Relaxed structures: Ag2CuTaTe4

In Ag2CuTaTe4, one Cu atom in 4 was replaced by Zn or Cd. All runs used one cell of 32 atoms, in which the atoms and the lattice relaxed.

Zn substituting for Cu in Ag2CuTaTe4 (P-42m), 1 in 4, spin-polarized, relaxed in r2SCAN (VASP):
{"group": "I-42m", "cell": {"a": 12.702, "c": 12.437}, "sites": [["Ag", "16j", 0.0038, 0.2504, 0.2455], ["Cu", "2a", 0, 0, 0], ["Cu", "4c", 0, 0.5, 0], ["Ta", "4d", 0, 0.5, 0.25], ["Ta", "4e", 0, 0, 0.2344], ["Te", "8i", 0.1166, 0.1166, 0.6269], ["Te", "8i", 0.1217, 0.1217, 0.1112], ["Te", "16j", 0.118, 0.3811, 0.3809], ["Zn", "2b", 0, 0, 0.5]]}

Zn substituting for Cu in Ag2CuTaTe4 (P-42m), 1 in 4, spin-polarized, relaxed in PBEsol (GPAW) (doubtful):
{"group": "I-42m", "cell": {"a": 12.438, "c": 12.043}, "sites": [["Ag", "16j", 0.003, 0.2508, 0.2476], ["Cu", "2a", 0, 0, 0], ["Cu", "4c", 0, 0.5, 0], ["Ta", "4d", 0, 0.5, 0.25], ["Ta", "4e", 0, 0, 0.2428], ["Te", "8i", 0.1228, 0.1228, 0.1121], ["Te", "8i", 0.1228, 0.1228, 0.6216], ["Te", "16j", 0.1215, 0.3781, 0.8845], ["Zn", "2b", 0, 0, 0.5]]}

Cd substituting for Cu in Ag2CuTaTe4 (P-42m), 1 in 4, relaxed in r2SCAN (VASP):
{"group": "I-42m", "cell": {"a": 12.785, "c": 12.375}, "sites": [["Ag", "16j", 0.0059, 0.2531, 0.2427], ["Cd", "2b", 0, 0, 0.5], ["Cu", "2a", 0, 0, 0], ["Cu", "4c", 0, 0.5, 0], ["Ta", "4d", 0, 0.5, 0.25], ["Ta", "4e", 0, 0, 0.2381], ["Te", "8i", 0.1203, 0.1203, 0.112], ["Te", "8i", 0.1238, 0.1238, 0.6369], ["Te", "16j", 0.1172, 0.3814, 0.3821]]}

Cd substituting for Cu in Ag2CuTaTe4 (P-42m), 1 in 4, relaxed in PBEsol (GPAW):
{"group": "I-42m", "cell": {"a": 12.472, "c": 12.173}, "sites": [["Ag", "16j", 0.0054, 0.2526, 0.2432], ["Cd", "2b", 0, 0, 0.5], ["Cu", "2a", 0, 0, 0], ["Cu", "4c", 0, 0.5, 0], ["Ta", "4d", 0, 0.5, 0.25], ["Ta", "4e", 0, 0, 0.2394], ["Te", "8i", 0.1229, 0.1229, 0.1103], ["Te", "8i", 0.1267, 0.1267, 0.6339], ["Te", "16j", 0.12, 0.3786, 0.3843]]}
